Relaxed structures from a DFT study of the aqueous cleavage of the Si-O bond of Si(OH)3-OAl(OH)2(H2O) (a cluster model of a silicate of Al) by F⁻; 3 further explicit waters

They can include metastable forms and fragments. Learned potentials proposed many of the starting structures.

The reactants' complex (1 Al, 1 F, 13 H, 10 O and 1 Si atoms, charge -1, singlet), relaxed in B3LYP-D4 in a continuum of water:
26
pbc="F F F"
O 0.632 -2.843 0.562
Al -0.255 -1.419 0.07
O -1.923 -1.609 -0.441
O 0.655 -0.662 -1.337
O -0.211 -0.266 1.369
Si 0.016 1.289 1.715
O 1.512 1.791 1.27
O -0.126 1.607 3.329
O -1.154 2.219 1.036
F 2.713 0.403 -0.564
O 3.232 -1.803 0.921
O -0.771 1.091 -2.703
O -2.721 0.923 -0.799
H 0.65 -3.606 -0.03
H -2.127 -2.212 -1.168
H 1.56 -0.214 -1.072
H 0.143 0.006 -1.891
H 1.993 1.28 0.561
H 0.615 1.341 3.893
H -1.764 1.78 0.394
H 3.118 -0.981 0.392
H 2.361 -2.251 0.833
H -0.348 1.963 -2.695
H -1.549 1.172 -2.098
H -3.677 1.057 -0.874
H -2.573 -0.056 -0.672

The products' complex (1 Al, 1 F, 13 H, 10 O and 1 Si atoms, charge -1, singlet), relaxed in B3LYP-D4 in a continuum of water:
26
pbc="F F F"
O 2.323 1.235 0.17
Al 1.188 0.88 1.486
O 1.721 1.447 3.058
O 0.851 -0.855 1.656
O -0.292 1.655 0.88
Si 0.14 0.71 -2.532
O 0.522 -0.86 -2.693
O -1.075 0.93 -1.47
O 1.409 1.671 -2.226
F -0.395 1.169 -3.981
O -2.532 -1.221 -0.531
O 0.069 -2.3 -0.517
O -1.866 -1.155 2.234
H 3.171 0.771 0.17
H 2.065 2.348 3.12
H -1.056 1.636 1.473
H 1.418 -1.369 2.248
H 0.4 -1.441 -1.882
H -0.807 1.255 -0.539
H 1.831 1.541 -1.316
H -2.139 -0.427 -0.963
H -3.33 -1.438 -1.034
H 0.403 -1.792 0.268
H -0.9 -2.15 -0.498
H -2.223 -1.18 1.324
H -0.896 -1.061 2.096

An intermediate (1 Al, 1 F, 13 H, 10 O and 1 Si atoms, charge -1, singlet), relaxed in B3LYP-D4 in a continuum of water:
26
pbc="F F F"
O 0.195 -1.171 3.038
Al 0.102 -1.218 1.295
O -0.128 -2.796 0.557
O 1.745 -0.609 0.665
O -1.096 -0.127 0.72
Si -1.401 1.103 -0.306
O -2.096 0.064 -1.528
O -0.207 1.647 -1.391
O -2.819 1.993 -0.149
F -0.648 2.297 0.901
O 1.558 -0.41 -1.936
O -0.585 -2.149 -2.086
O 1.907 1.881 1.487
H 0.757 -1.817 3.485
H 0.487 -3.508 0.777
H 1.783 -0.57 -0.35
H 1.93 0.329 0.989
H -2.367 0.534 -2.329
H 0.332 2.363 -1.025
H -2.727 2.728 0.473
H 0.893 -1.124 -2.106
H 0.989 0.395 -1.869
H -0.429 -2.507 -1.179
H -1.177 -1.369 -1.926
H 0.95 2.094 1.348
H 2.05 1.946 2.444

An intermediate (1 Al, 1 F, 13 H, 10 O and 1 Si atoms, charge -1, singlet), relaxed in B3LYP-D4 in a continuum of water:
26
pbc="F F F"
O 0.301 -1.546 2.448
Al -0.685 -0.792 1.204
O -1.919 -1.852 0.534
O -1.432 0.738 1.628
O 0.556 -0.418 -0.061
Si 2.359 -0.031 -0.118
O 2.412 -0.895 -1.555
O 1.945 1.602 -0.176
O 2.629 -0.766 1.34
F 4.035 0.36 -0.243
O -3.08 -0.849 -1.676
O -0.793 0.627 -2.123
O -0.62 2.643 -0.177
H 0.141 -1.322 3.375
H -1.696 -2.785 0.411
H 0.329 2.38 -0.171
H -2.321 0.734 2.006
H -1.662 0.166 -2.029
H 2.711 2.189 -0.26
H 1.839 -1.106 1.827
H -3.844 -0.325 -1.393
H -1.012 2.04 0.501
H -0.879 1.447 -1.586
H 0.109 -0.107 -0.902
H -2.711 -1.247 -0.84
H 3.288 -0.884 -1.966
